Relaxed structures from a DFT study of an As dangling bond (backed by one Al, one Ga and one In) near the interface of Al2O3 on As-terminated In0.5Ga0.5As(001)

They can include metastable forms and reference structures, such as a clean host or a free molecule. Learned potentials proposed many of the starting structures, and made any amorphous part.

A reaction's end (Al58As56FGa24H5In24O81), relaxed in r2SCAN:
249
Lattice="11.849 0 0 0 11.7451 0 -0.5169 -0.4714 31.2563" pbc="T T T"
As 0.988 0.776 0.247
As 7.924 1.991 0.245
As 4.143 4.731 0.226
F 5.348 6.12 0.225
As 8.185 7.788 0.273
As 10.704 4.894 0.431
As 0.729 6.543 0.513
As 3.492 9.372 0.647
As 9.658 9.737 0.65
In 5.821 8.677 1.519
In 11.814 2.78 1.575
Ga 2.704 11.493 1.621
In 5.761 2.971 1.71
Ga 8.529 -0.012 1.768
Ga 9.069 6.008 1.903
In 11.742 8.654 1.902
Ga 2.642 5.741 1.965
As 4.15 1.327 3.036
As 10.095 1.396 3.112
As 7.435 4.455 3.126
As 4.22 7.214 3.208
As 7.261 10.152 3.214
As 1.436 4.116 3.323
As 1.44 10.17 3.325
As 10.2 7.336 3.556
Ga 8.712 2.844 4.588
Ga 2.88 2.733 4.7
In 5.748 5.732 4.713
Ga 2.829 8.655 4.697
In 11.61 11.645 4.68
In 5.693 11.665 4.653
In 11.75 5.655 4.809
Ga 8.674 8.778 4.788
As 1.447 1.307 6.146
As 7.349 1.373 6.093
As 4.198 4.216 6.182
As 10.043 4.239 6.175
As 1.483 7.199 6.193
As 7.317 7.242 6.181
As 4.156 10.162 6.161
As 10.066 10.203 6.221
Ga 8.694 -0.071 7.62
In 11.698 2.788 7.616
Ga 2.822 5.711 7.622
Ga 8.695 5.76 7.62
In 11.686 8.67 7.633
Ga 2.784 11.593 7.64
In 5.788 2.776 7.664
In 5.743 8.711 7.666
As 4.163 1.308 9.115
As 10.082 1.343 9.087
As 1.431 4.278 9.084
As 7.348 4.299 9.113
As 4.155 7.184 9.088
As 10.062 7.212 9.1
As 1.429 10.134 9.117
As 7.356 10.195 9.103
Ga 2.795 2.807 10.542
Ga 8.739 2.827 10.536
In 5.77 -0.129 10.623
In 11.669 -0.131 10.564
In 5.719 5.738 10.596
In 11.641 5.709 10.558
Ga 2.785 8.622 10.556
Ga 8.709 8.715 10.569
As 1.399 1.386 12.002
As 7.383 1.412 12.033
As 1.378 7.173 12.016
As 7.321 7.232 12.02
As 4.193 10.051 12.005
As 4.136 4.242 12.07
As 10.089 4.214 12.062
As 10.091 10.166 12.058
Ga 2.8 -0.158 13.311
Ga 8.669 5.716 13.416
Ga 8.772 -0.018 13.491
Ga 2.682 5.672 13.492
In -0.177 8.654 13.522
In -0.157 2.79 13.613
In 5.805 2.842 13.569
In 5.762 8.639 13.61
As 4.145 1.244 14.794
As 1.438 10.251 14.828
As 4.015 7.113 14.944
As 9.979 7.141 14.886
As 7.425 10.272 14.899
As 1.396 4.249 15.149
As 7.327 4.422 15.064
As 10.135 1.339 15.154
Ga 8.793 8.782 16.327
Ga 2.855 8.855 16.284
In 5.63 -0.206 16.372
Ga 2.787 2.521 16.412
Ga 8.704 2.928 16.47
In 11.531 5.781 16.494
In -0.084 -0.236 16.624
In 5.522 5.715 16.586
As 0.763 7.969 17.512
As 6.59 7.968 17.513
H 8.423 0.323 17.733
As 2.126 0.584 17.79
As 7.318 1.363 17.761
As 4.563 3.505 17.763
As 10.651 9.461 17.942
As 4.678 9.599 17.873
As 9.98 4.502 18.242
H 1.092 7.683 18.964
Al 2.996 3.942 19.434
O 9.59 -0.256 19.737
O 1.394 4.652 19.743
O 6.867 5.881 19.819
Al -0.18 3.736 19.855
Al 6.909 7.83 19.907
O -0.017 1.948 19.961
Al 8.622 5.695 19.97
Al 1.562 1.049 20.082
Al 7.453 1.735 20.187
O 6.929 9.601 20.19
O 4.502 0.349 20.313
O 8.763 7.47 20.397
Al 10.389 1.036 20.493
O 9.122 2.322 20.517
Al 8.317 10.658 20.515
O 3.808 5.152 20.556
Al 5.607 10.809 20.605
O 2.73 2.494 20.66
O 6.089 2.79 20.703
Al 4.489 1.961 20.756
O 7.109 0.157 20.94
Al 5.463 5.733 20.871
Al 2.117 5.831 21.033
O 5.443 7.5 21.081
O 1.13 -0.128 21.28
O 2.622 7.509 21.398
O 11.131 3.857 21.58
O 8.727 4.946 21.601
O 0.373 6.381 21.587
Al 9.835 8.232 21.655
O -0.317 8.884 21.835
O 9.117 9.857 21.876
Al 9.323 3.311 22.011
Al 4.132 8.304 22.003
O 4.72 10.022 22.002
O 10.485 0.721 22.273
O 6.227 5.119 22.402
Al 1.069 7.843 22.378
Al 0.642 10.391 22.365
O 4.405 2.644 22.494
Al 6.168 3.318 22.459
O 1.971 4.751 22.492
O 7.783 2.537 22.642
Al 0.17 4.98 22.617
Al 2.696 3.18 22.719
Al 7.911 5.887 22.919
O 9.279 7.148 22.984
O 1.924 9.385 23.026
Al 9.725 10.837 23.214
Al 11.398 1.826 23.329
O 1.225 2.402 23.292
Al 4.782 10.958 23.567
O 5.878 0.726 23.741
O 10.09 2.984 23.667
O 4.093 7.699 23.708
O 11.4 10.711 23.814
O 8.46 0.008 24.008
Al 7.457 1.465 24.013
O 3.52 0.494 24.104
O 1.221 7.283 24.076
O 7.082 7.05 24.22
O 6.105 3.131 24.31
O 11.426 5.159 24.303
Al 4.621 1.921 24.424
O 8.298 4.838 24.382
O 6.122 9.984 24.358
O 9.05 9.422 24.523
O 3.206 3.275 24.599
Al 8.804 7.7 24.621
Al 2.57 8.547 24.554
Al 5.385 7.165 24.775
O 3.756 9.946 24.839
Al 9.946 4.279 24.891
O -0.047 1.377 25.006
Al 7.703 10.427 24.95
Al 6.669 4.603 25.111
Al 1.51 2.37 25.194
O 5.105 5.458 25.254
Al 0.803 6.064 25.305
Al -0.143 -0.31 25.395
Al 3.008 -0.321 25.659
O 7.877 1.639 25.81
Al 3.587 4.595 25.78
O 2.463 5.88 25.921
O 1.343 10.717 25.936
O 9.564 6.94 25.955
Al 5.308 9.82 25.98
O 0.949 3.664 26.218
O 2.442 1.278 26.266
O 4.927 1.946 26.253
O 5.32 8.061 26.313
O 2.228 8.416 26.315
O 9.844 3.428 26.434
O 10.304 0.008 26.475
Al 9.512 1.635 26.59
O 7.099 10.224 26.585
Al 6.538 2.306 26.77
O 6.802 4.07 26.76
O 0.29 6.684 26.889
O 4.404 11.085 26.865
Al 10.582 7.515 27.243
O 11.138 9.217 27.262
Al 1.13 9.529 27.342
O 3.473 3.825 27.414
Al 3.483 2.008 27.518
Al 2.129 6.957 27.462
Al 1.079 3.629 27.956
Al 10.61 10.789 27.983
Al 5.192 7.584 28.05
O 3.815 6.492 28.233
Al 7.679 9.983 28.249
Al 9.674 3.681 28.278
O 9.358 1.904 28.359
O 6.88 2.004 28.441
Al 6.731 4.813 28.366
O 8.401 8.429 28.359
O 0.445 11.104 28.381
O 6.572 6.55 28.454
O 1.836 2.107 28.6
Al 4.733 11.18 28.632
O 11.332 4.066 28.679
O 1.663 5.253 28.695
O 1.762 8.413 28.658
O 9.034 11.084 28.712
O 8.452 4.882 28.751
O 10.342 6.722 28.837
O 4.688 9.127 28.775
O 4.428 1.301 28.887
Al 3.587 4.851 28.935
O 6.531 11.142 28.994
Al 8.438 6.832 29.104
Al 7.982 0.773 29.201
O 5.355 4.048 29.174
O 2.954 11.003 29.161
Al 1.544 0.436 29.337
Al -0.107 5.683 29.379
Al 3.045 9.245 29.584
Al 5.633 2.314 29.701
H 9.57 9.486 30.481
H 7.345 4.243 31.092
H 6.775 4.727 31.118

A reaction's end (Al58As56FGa24H5In24O81), relaxed in r2SCAN:
249
Lattice="11.849 0 0 0 11.7451 0 -0.5169 -0.4714 31.2563" pbc="T T T"
H 8.038 3.9 0.065
As 0.96 0.748 0.238
As 7.827 1.882 0.24
As 4.141 4.68 0.199
H 5.253 5.705 0.347
As 8.184 7.779 0.274
As 10.77 4.934 0.428
As 0.788 6.58 0.518
As 3.514 9.376 0.641
As 9.657 9.732 0.661
In 5.847 8.729 1.543
In 0.018 2.794 1.556
Ga 2.693 11.491 1.61
In 5.728 2.974 1.744
Ga 8.594 -0.024 1.84
Ga 2.691 5.724 1.935
Ga 9.082 6.011 1.881
In 11.75 8.653 1.914
As 4.132 1.316 3.048
As 10.135 1.432 3.124
As 7.453 4.445 3.124
As 4.246 7.211 3.194
As 7.275 10.169 3.249
As 1.46 4.134 3.322
As 1.453 10.17 3.33
As 10.201 7.333 3.556
Ga 8.727 2.856 4.603
In 5.692 -0.062 4.673
Ga 2.882 2.741 4.708
In 5.77 5.735 4.708
Ga 2.858 8.656 4.69
In 11.631 11.653 4.687
In 11.765 5.663 4.804
Ga 8.69 8.773 4.805
As 7.362 1.383 6.101
As 1.457 1.316 6.159
As 4.213 4.224 6.18
As 10.062 4.25 6.183
As 1.501 7.206 6.186
As 7.327 7.243 6.191
As 4.164 10.166 6.169
As 10.081 10.212 6.224
Ga 8.705 -0.066 7.625
In 11.707 2.796 7.626
Ga 2.835 5.717 7.62
Ga 8.709 5.767 7.628
In 11.704 8.675 7.632
Ga 2.794 11.599 7.648
In 5.799 2.788 7.67
In 5.753 8.716 7.673
As 4.175 1.317 9.118
As 10.09 1.35 9.092
As 1.444 4.287 9.086
As 7.36 4.308 9.119
As 4.163 7.19 9.091
As 10.077 7.222 9.101
As 1.439 10.141 9.121
As 7.367 10.202 9.106
Ga 2.805 2.815 10.545
Ga 8.747 2.834 10.541
In -0.172 -0.124 10.568
In 5.78 -0.122 10.626
In 5.728 5.746 10.6
In 11.651 5.716 10.561
Ga 2.794 8.628 10.56
Ga 8.72 8.723 10.572
As 1.407 1.395 12.003
As 7.39 1.42 12.036
As 1.386 7.181 12.019
As 7.33 7.241 12.021
As 4.202 10.058 12.007
As 4.144 4.25 12.073
As 10.098 4.222 12.064
As 10.099 10.175 12.061
Ga 2.807 -0.15 13.311
Ga 8.677 5.724 13.417
Ga 8.779 -0.009 13.495
Ga 2.689 5.68 13.494
In -0.17 8.661 13.524
In -0.15 2.797 13.615
In 5.812 2.85 13.572
In 5.771 8.647 13.613
As 4.15 1.253 14.794
As 1.444 10.26 14.828
As 4.021 7.122 14.944
As 9.985 7.15 14.887
As 7.431 10.281 14.901
As 7.332 4.432 15.064
As 10.141 1.349 15.156
As 1.402 4.258 15.151
Ga 8.799 8.791 16.329
Ga 2.861 8.863 16.283
In 5.635 -0.197 16.372
Ga 2.792 2.529 16.412
Ga 8.708 2.939 16.471
In 11.536 5.79 16.496
In -0.079 -0.228 16.626
In 5.527 5.723 16.588
As 0.77 7.978 17.512
As 6.595 7.977 17.512
H 8.424 0.335 17.733
As 2.131 0.592 17.791
As 7.319 1.374 17.76
As 4.566 3.515 17.761
As 10.658 9.47 17.943
As 4.681 9.608 17.871
As 9.979 4.512 18.239
H 1.1 7.692 18.964
Al 2.997 3.952 19.431
O 9.587 -0.248 19.73
O 1.394 4.661 19.735
Al -0.179 3.743 19.848
O 6.867 5.891 19.816
Al 6.909 7.841 19.906
O -0.018 1.955 19.955
Al 8.621 5.707 19.97
Al 1.562 1.058 20.082
Al 7.449 1.746 20.187
O 6.927 9.611 20.187
O 4.501 0.359 20.31
O 8.761 7.482 20.396
Al 10.386 1.044 20.487
O 9.119 2.331 20.512
Al 8.314 10.669 20.512
O 3.807 5.163 20.551
Al 5.604 10.819 20.603
O 2.73 2.505 20.657
O 6.086 2.802 20.702
Al 4.489 1.971 20.758
O 7.106 0.167 20.937
Al 5.463 5.743 20.868
Al 2.115 5.843 21.026
O 5.442 7.511 21.078
O 1.13 -0.12 21.28
O 2.622 7.52 21.395
O 11.127 3.868 21.57
O 8.724 4.957 21.6
O 0.371 6.393 21.575
Al 9.831 8.244 21.656
O -0.321 8.893 21.835
O 9.113 9.87 21.874
Al 9.319 3.32 22.004
Al 4.132 8.314 22.002
O 4.716 10.033 21.998
O 10.483 0.728 22.264
O 6.224 5.13 22.399
Al 1.067 7.852 22.376
Al 0.638 10.4 22.365
O 4.405 2.657 22.493
Al 6.167 3.331 22.459
O 1.967 4.762 22.484
O 7.78 2.545 22.64
Al 0.166 4.993 22.605
Al 2.694 3.193 22.715
Al 7.908 5.897 22.921
O 9.275 7.16 22.984
O 1.917 9.393 23.027
Al 9.719 10.851 23.214
Al 11.397 1.832 23.32
O 1.222 2.414 23.282
Al 4.777 10.97 23.564
O 5.873 0.738 23.745
O 10.088 2.99 23.654
O 4.093 7.706 23.706
O 11.395 10.724 23.813
O 8.458 0.028 24.011
Al 7.447 1.483 24.02
O 3.517 0.507 24.099
O 1.222 7.282 24.07
O 7.08 7.058 24.221
O 6.108 3.142 24.311
O 11.418 5.171 24.287
Al 4.617 1.936 24.426
O 8.298 4.846 24.381
O 6.117 9.995 24.351
O 9.043 9.438 24.517
O 3.202 3.291 24.592
Al 8.8 7.715 24.622
Al 2.567 8.551 24.552
Al 5.383 7.169 24.775
O 3.75 9.956 24.833
Al 9.947 4.282 24.877
Al 7.696 10.442 24.944
O -0.051 1.39 24.998
Al 6.673 4.61 25.123
Al 1.502 2.389 25.183
O 5.107 5.463 25.259
Al 0.809 6.053 25.298
Al -0.147 -0.296 25.392
Al 3 -0.308 25.651
O 7.855 1.644 25.826
Al 3.583 4.605 25.781
O 2.472 5.9 25.913
O 1.338 10.733 25.935
O 9.556 6.961 25.96
Al 5.302 9.83 25.974
O 0.938 3.698 26.192
O 2.432 1.295 26.252
O 4.915 1.978 26.26
O 5.321 8.07 26.31
O 2.224 8.433 26.312
O 9.848 3.424 26.413
O 10.298 0.02 26.471
Al 9.497 1.64 26.587
O 7.093 10.234 26.577
Al 6.525 2.328 26.792
O 6.81 4.085 26.772
O 0.294 6.692 26.871
O 4.399 11.102 26.854
Al 10.596 7.522 27.235
O 11.134 9.229 27.253
Al 1.126 9.545 27.338
O 3.409 3.837 27.412
Al 3.46 2.022 27.514
Al 2.124 6.973 27.457
Al 1.095 3.657 27.936
Al 5.195 7.592 28.047
Al 10.6 10.797 27.977
Al 9.683 3.701 28.245
O 3.809 6.512 28.228
Al 7.669 9.999 28.241
O 9.336 1.927 28.353
Al 6.743 4.814 28.398
O 8.383 8.447 28.368
O 0.433 11.113 28.377
O 6.858 2.047 28.474
O 6.565 6.554 28.479
O 1.812 2.112 28.586
Al 4.722 11.197 28.62
O 11.338 4.082 28.657
O 8.485 4.926 28.693
O 1.656 5.279 28.699
O 1.756 8.428 28.655
O 9.024 11.102 28.705
O 10.358 6.755 28.842
O 4.688 9.142 28.766
O 4.406 1.312 28.878
Al 3.577 4.874 28.939
O 6.522 11.167 28.972
O 5.308 4.066 29.114
Al 8.446 6.841 29.087
Al 7.96 0.79 29.187
O 2.944 11.012 29.153
Al 1.53 0.446 29.331
Al -0.114 5.688 29.392
Al 3.045 9.255 29.574
Al 5.573 2.356 29.704
H 9.545 9.516 30.492
F 7.162 4.3 30.992

A reaction's end (Al58As56FGa24H5In24O81), relaxed in r2SCAN:
249
Lattice="11.849 0 0 0 11.7451 0 -0.5169 -0.4714 31.2563" pbc="T T T"
As 3.59 3.585 0.174
As 7.925 1.991 0.285
As 8.203 7.726 0.266
As 2.005 1.65 0.391
As 10.667 4.76 0.392
F 5.928 5.782 0.517
As 0.746 6.375 0.478
As 3.585 9.449 0.632
As 9.693 9.662 0.643
In 5.872 8.593 1.529
In 11.759 2.797 1.744
In 5.7 2.901 1.747
Ga 8.506 11.676 1.719
Ga 2.694 5.362 1.814
Ga 3.016 11.544 1.759
Ga 9.051 5.898 1.862
In 11.8 8.516 1.861
As 4.206 7.022 3.044
As 10.121 1.242 3.116
As 7.446 4.352 3.111
As 7.308 10.072 3.221
As 1.479 10.15 3.211
As 4.33 1.24 3.287
As 1.443 4.059 3.443
As 10.218 7.238 3.509
Ga 8.757 2.783 4.566
Ga 2.869 8.551 4.558
In 5.769 5.675 4.662
In 11.676 11.535 4.693
Ga 2.909 2.646 4.779
Ga 8.726 8.691 4.77
In 5.822 11.509 4.809
In 11.756 5.635 4.862
As 7.443 1.321 6.135
As 4.161 10.014 6.15
As 1.466 1.216 6.184
As 4.24 4.18 6.189
As 10.067 4.166 6.184
As 1.533 7.182 6.168
As 7.338 7.171 6.158
As 10.104 10.121 6.222
In -0.125 2.725 7.631
Ga 2.86 5.677 7.612
Ga 8.709 5.696 7.613
In -0.118 8.615 7.644
Ga 2.821 11.492 7.64
Ga 8.764 11.612 7.646
In 5.83 2.728 7.663
In 5.774 8.621 7.674
As 4.198 1.244 9.095
As 10.126 1.288 9.118
As 1.462 4.238 9.069
As 7.377 4.249 9.126
As 4.183 7.123 9.109
As 10.088 7.153 9.088
As 1.462 10.074 9.14
As 7.385 10.137 9.092
Ga 2.828 2.759 10.524
Ga 8.769 2.78 10.546
In 5.748 5.683 10.613
In 11.669 5.66 10.555
Ga 2.819 8.57 10.574
Ga 8.739 8.665 10.561
In -0.135 11.567 10.589
In 5.806 11.567 10.617
As 1.436 1.357 12.006
As 7.405 1.372 12.034
As 1.4 7.127 12.022
As 7.348 7.196 12.02
As 4.224 10.016 12.01
As 4.156 4.191 12.072
As 10.117 4.175 12.066
As 10.113 10.123 12.056
Ga 2.835 -0.187 13.316
Ga 8.696 5.684 13.415
Ga 8.799 -0.051 13.491
Ga 2.705 5.629 13.496
In -0.153 8.619 13.521
In -0.127 2.758 13.618
In 5.83 2.805 13.573
In 5.793 8.608 13.615
As 4.167 1.22 14.804
As 1.453 10.229 14.822
As 4.036 7.084 14.939
As 9.999 7.116 14.884
As 7.449 10.25 14.901
As 7.344 4.4 15.06
As 10.154 1.316 15.156
As 1.416 4.221 15.16
Ga 2.874 8.835 16.269
Ga 8.815 8.76 16.325
In 5.657 -0.225 16.376
Ga 2.806 2.493 16.424
Ga 8.72 2.915 16.47
In 11.55 5.764 16.496
In 5.545 5.699 16.591
In -0.065 11.49 16.628
As 0.783 7.953 17.508
As 6.604 7.963 17.507
H 8.439 0.322 17.754
As 2.138 0.563 17.803
As 7.332 1.359 17.77
As 4.572 3.5 17.774
As 10.669 9.442 17.94
As 4.682 9.585 17.86
As 9.977 4.518 18.245
H 1.113 7.667 18.959
Al 3.001 3.981 19.428
O 9.617 -0.233 19.736
O 1.396 4.69 19.728
O 6.876 5.918 19.822
Al -0.174 3.767 19.851
Al 6.917 7.871 19.902
O -0.004 1.982 19.955
Al 8.63 5.735 19.976
Al 1.575 1.084 20.084
Al 7.463 1.77 20.195
O 6.941 9.646 20.173
O 4.532 0.397 20.299
O 8.768 7.512 20.4
Al 10.405 1.066 20.494
O 9.134 2.349 20.522
O 3.81 5.201 20.541
Al 8.334 10.695 20.515
O 2.738 2.533 20.639
Al 5.63 10.857 20.611
Al 4.501 2.013 20.738
O 6.107 2.833 20.7
Al 5.468 5.778 20.867
O 7.131 0.193 20.953
Al 2.115 5.882 21.011
O 5.445 7.547 21.066
O 1.145 -0.079 21.295
O 2.62 7.561 21.378
O 11.135 3.892 21.575
O 8.737 4.988 21.609
O 0.365 6.434 21.556
Al 9.841 8.279 21.656
O -0.316 8.943 21.833
O 9.12 9.904 21.887
Al 9.327 3.349 22.01
Al 4.133 8.353 21.982
O 4.724 10.07 21.99
O 10.508 0.75 22.273
O 6.231 5.167 22.396
Al 1.066 7.893 22.358
Al 0.642 10.444 22.378
O 4.411 2.704 22.478
Al 6.176 3.368 22.455
O 1.966 4.811 22.474
O 7.789 2.585 22.645
Al 0.162 5.039 22.597
Al 2.71 3.252 22.722
Al 7.919 5.934 22.925
O 9.302 7.193 22.985
O 1.924 9.429 23.02
Al 9.732 10.886 23.229
Al 11.413 1.872 23.321
O 1.236 2.467 23.279
Al 4.778 11.016 23.552
O 5.878 0.783 23.739
O 10.09 3.015 23.665
O 4.097 7.742 23.686
O 11.413 10.756 23.846
O 8.476 0.084 24.022
Al 7.449 1.531 24.032
O 1.21 7.319 24.048
O 3.522 0.545 24.086
O 7.095 7.123 24.175
O 6.117 3.176 24.307
O 11.398 5.21 24.276
O 6.126 10.052 24.336
Al 4.622 1.978 24.424
O 8.296 4.889 24.402
Al 2.575 8.573 24.53
O 9.051 9.493 24.514
O 3.225 3.35 24.59
Al 8.803 7.77 24.605
Al 5.405 7.209 24.738
O 3.742 9.995 24.822
Al 9.945 4.303 24.889
Al 7.702 10.497 24.942
O -0.025 1.43 24.994
Al 6.677 4.625 25.143
Al 1.517 2.445 25.169
O 5.132 5.511 25.249
Al 0.792 6.088 25.275
Al -0.141 -0.242 25.42
Al 3.009 -0.262 25.65
Al 3.604 4.669 25.795
O 7.849 1.678 25.85
O 2.46 5.941 25.855
Al 5.315 9.877 25.95
O 9.536 7.041 25.967
O 1.332 10.825 26.054
O 2.464 1.358 26.218
O 0.948 3.765 26.163
O 4.924 2.021 26.254
O 5.361 8.124 26.259
O 2.203 8.48 26.285
O 9.835 3.471 26.444
O 10.322 0.086 26.515
Al 9.484 1.69 26.625
O 7.102 10.286 26.574
Al 6.52 2.342 26.833
O 6.786 4.104 26.798
O 0.281 6.746 26.85
O 4.42 11.148 26.824
Al 10.587 7.586 27.231
O 11.15 9.296 27.301
O 3.461 3.914 27.439
Al 2.141 6.998 27.404
Al 1.139 9.554 27.355
Al 3.474 2.098 27.49
Al 1.105 3.723 27.905
O 3.836 6.56 28.04
Al 5.215 7.632 27.98
Al 10.59 10.863 28.027
Al 7.659 10.045 28.247
Al 9.673 3.735 28.309
O 9.31 1.969 28.384
Al 6.707 4.831 28.416
O 6.563 6.579 28.442
O 8.361 8.487 28.382
O 6.812 2.083 28.523
O 1.788 2.154 28.49
O 11.347 4.137 28.641
O 1.664 5.36 28.638
O 0.354 11.197 28.598
Al 4.723 11.235 28.586
O 1.775 8.438 28.65
O 4.703 9.168 28.723
O 9.004 11.147 28.732
O 4.381 1.328 28.848
O 8.438 4.927 28.785
O 10.341 6.782 28.82
Al 3.604 5.028 28.988
O 6.505 11.205 28.978
Al 8.419 6.87 29.08
O 2.931 11.013 29.076
Al 7.925 0.832 29.234
Al 1.603 0.521 29.275
O 5.322 4.116 29.255
Al -0.078 5.757 29.319
Al 3.077 9.271 29.549
Al 5.497 2.373 29.773
H 3.642 5.736 30.471
H 9.573 9.418 30.462
H 4.66 5.492 31.152

A reaction's end (Al58As56FGa24H5In24O81), relaxed in r2SCAN:
249
Lattice="11.849 0 0 0 11.7451 0 -0.5169 -0.4714 31.2563" pbc="T T T"
As 0.963 0.771 0.236
As 7.963 2.069 0.241
As 4.176 4.591 0.222
As 8.134 7.758 0.273
As 10.653 4.823 0.405
As 0.696 6.47 0.503
F 5.675 5.565 0.6
As 3.506 9.4 0.641
As 9.641 9.695 0.652
In 11.801 2.76 1.589
In 5.817 8.741 1.61
Ga 2.647 11.467 1.627
In 5.756 2.802 1.744
Ga 8.563 -0.005 1.76
Ga 2.664 5.683 1.915
Ga 9.001 5.926 1.859
In 11.712 8.575 1.903
As 4.098 1.244 3.078
As 10.104 1.377 3.137
As 7.396 4.377 3.119
As 4.21 7.181 3.185
As 7.298 10.18 3.246
As 1.437 4.101 3.317
As 1.399 10.115 3.317
As 10.142 7.256 3.525
Ga 8.698 2.816 4.6
Ga 2.856 2.706 4.71
In 5.733 5.691 4.691
Ga 2.811 8.613 4.682
In 5.675 11.626 4.694
In 11.598 11.597 4.691
In 11.731 5.625 4.795
Ga 8.676 8.731 4.792
As 7.336 1.348 6.108
As 1.429 1.273 6.152
As 4.183 4.192 6.181
As 10.035 4.21 6.179
As 1.463 7.168 6.185
As 7.295 7.206 6.172
As 4.132 10.112 6.169
As 10.052 10.164 6.231
Ga 8.677 -0.105 7.626
In 11.683 2.757 7.621
Ga 2.804 5.684 7.619
Ga 8.682 5.735 7.616
In 11.679 8.639 7.64
Ga 2.771 11.562 7.643
In 5.774 2.758 7.67
In 5.729 8.671 7.67
As 4.15 1.284 9.115
As 10.066 1.314 9.09
As 1.416 4.252 9.084
As 7.337 4.279 9.116
As 4.136 7.154 9.091
As 10.047 7.186 9.101
As 1.417 10.109 9.122
As 7.338 10.165 9.104
Ga 2.783 2.785 10.543
Ga 8.727 2.806 10.535
In 5.758 -0.151 10.624
In 11.658 -0.152 10.568
In 5.707 5.717 10.599
In 11.629 5.686 10.559
Ga 2.774 8.599 10.56
Ga 8.696 8.692 10.57
As 1.388 1.368 12.003
As 7.37 1.394 12.031
As 1.365 7.152 12.018
As 7.307 7.214 12.022
As 4.181 10.032 12.008
As 4.124 4.221 12.071
As 10.078 4.193 12.062
As 10.078 10.148 12.057
Ga 2.792 -0.172 13.314
Ga 8.66 5.7 13.413
Ga 8.763 -0.031 13.49
Ga 2.673 5.655 13.493
In -0.186 8.64 13.52
In -0.164 2.775 13.615
In 5.797 2.827 13.569
In 5.753 8.626 13.613
As 4.137 1.234 14.795
As 1.424 10.24 14.828
As 4.004 7.099 14.944
As 9.968 7.13 14.881
As 7.415 10.264 14.899
As 7.319 4.412 15.063
As 10.126 1.328 15.155
As 1.388 4.237 15.151
Ga 2.848 8.848 16.279
Ga 8.784 8.773 16.322
In 5.623 -0.213 16.375
Ga 2.781 2.509 16.415
Ga 8.697 2.921 16.47
In 11.525 5.777 16.489
In -0.092 -0.244 16.629
In 5.519 5.71 16.588
As 0.753 7.965 17.51
As 6.58 7.968 17.51
H 8.417 0.32 17.74
As 2.12 0.574 17.792
As 7.313 1.361 17.767
As 4.557 3.503 17.763
As 10.639 9.453 17.938
As 4.662 9.593 17.868
As 9.975 4.513 18.243
H 1.078 7.672 18.962
Al 3 3.97 19.432
O 9.609 -0.229 19.735
O 1.399 4.682 19.74
O 6.873 5.908 19.82
Al -0.175 3.765 19.854
Al 6.914 7.86 19.902
O -0.007 1.98 19.955
Al 8.627 5.722 19.968
Al 1.569 1.078 20.077
Al 7.464 1.76 20.191
O 6.939 9.635 20.175
O 4.526 0.38 20.304
O 8.767 7.498 20.395
Al 10.402 1.066 20.493
O 9.132 2.349 20.518
O 3.815 5.183 20.548
Al 8.333 10.685 20.508
O 2.736 2.519 20.646
Al 5.629 10.845 20.614
Al 4.498 1.995 20.744
O 6.102 2.819 20.701
Al 5.469 5.765 20.871
O 7.131 0.183 20.951
Al 2.124 5.862 21.028
O 5.449 7.534 21.077
O 1.137 -0.092 21.281
O 2.628 7.54 21.389
O 11.141 3.884 21.582
O 8.737 4.975 21.599
O 0.379 6.411 21.583
Al 9.845 8.261 21.649
O -0.308 8.918 21.825
O 9.125 9.885 21.873
Al 9.333 3.34 22.012
Al 4.137 8.341 21.994
O 4.734 10.057 22.002
O 10.497 0.754 22.273
O 6.235 5.15 22.4
Al 1.076 7.878 22.366
Al 0.649 10.425 22.361
O 4.412 2.681 22.485
Al 6.177 3.349 22.455
O 1.981 4.786 22.489
O 7.794 2.57 22.642
Al 0.18 5.011 22.617
Al 2.708 3.218 22.73
Al 7.922 5.919 22.915
O 9.294 7.178 22.981
O 1.938 9.421 23.011
Al 9.734 10.867 23.211
Al 11.41 1.86 23.329
O 1.236 2.441 23.296
Al 4.793 10.997 23.565
O 5.888 0.765 23.733
O 10.099 3.015 23.671
O 4.098 7.734 23.698
O 11.409 10.738 23.813
O 8.473 0.042 24.008
Al 7.469 1.497 24.012
O 3.531 0.531 24.104
O 1.217 7.33 24.067
O 7.093 7.086 24.208
O 6.113 3.165 24.305
O 11.434 5.19 24.303
Al 4.634 1.957 24.425
O 8.307 4.873 24.381
O 6.136 10.029 24.357
Al 2.579 8.586 24.54
O 9.06 9.455 24.52
O 3.221 3.308 24.603
Al 8.815 7.733 24.615
Al 5.395 7.199 24.76
O 3.767 9.983 24.834
Al 9.953 4.309 24.896
O -0.033 1.404 25.003
Al 7.717 10.462 24.952
Al 6.675 4.636 25.105
Al 1.523 2.397 25.2
O 5.114 5.495 25.248
Al 0.799 6.114 25.295
Al -0.134 -0.281 25.393
Al 3.02 -0.286 25.659
O 7.891 1.672 25.81
Al 3.597 4.632 25.787
O 2.454 5.901 25.894
O 1.355 10.751 25.931
O 9.576 6.978 25.952
Al 5.322 9.86 25.976
O 0.964 3.679 26.234
O 2.457 1.31 26.274
O 4.943 1.975 26.252
O 5.335 8.103 26.291
O 2.233 8.447 26.298
O 9.852 3.466 26.443
O 10.317 0.043 26.479
Al 9.525 1.673 26.595
O 7.114 10.258 26.587
Al 6.552 2.336 26.772
O 6.814 4.101 26.752
O 0.298 6.718 26.893
O 4.417 11.121 26.864
Al 10.586 7.555 27.246
O 11.151 9.254 27.262
Al 1.143 9.56 27.334
O 3.507 3.858 27.424
Al 2.147 6.988 27.434
Al 3.503 2.042 27.522
Al 1.099 3.657 27.967
Al 5.2 7.617 28.02
Al 10.627 10.827 27.988
O 3.831 6.507 28.135
Al 9.689 3.713 28.299
Al 6.755 4.857 28.347
Al 7.696 10.016 28.251
O 9.373 1.936 28.365
O 6.892 2.04 28.443
O 6.592 6.593 28.412
O 8.426 8.466 28.364
O 0.466 11.135 28.377
O 1.857 2.139 28.615
O 1.789 8.446 28.647
Al 4.753 11.226 28.629
O 11.352 4.105 28.679
O 1.69 5.286 28.7
O 9.05 11.117 28.717
O 8.463 4.918 28.763
O 10.353 6.756 28.838
O 4.698 9.156 28.759
O 4.456 1.344 28.888
Al 3.618 4.901 28.94
O 6.547 11.174 28.998
Al 8.446 6.865 29.104
Al 7.993 0.807 29.204
O 5.406 4.116 29.204
O 2.977 11.047 29.167
Al 1.558 0.467 29.343
Al -0.079 5.727 29.354
Al 3.063 9.291 29.576
Al 5.652 2.37 29.714
H 4.984 6.679 30.508
H 4.321 7.027 30.485
H 9.549 9.446 30.482
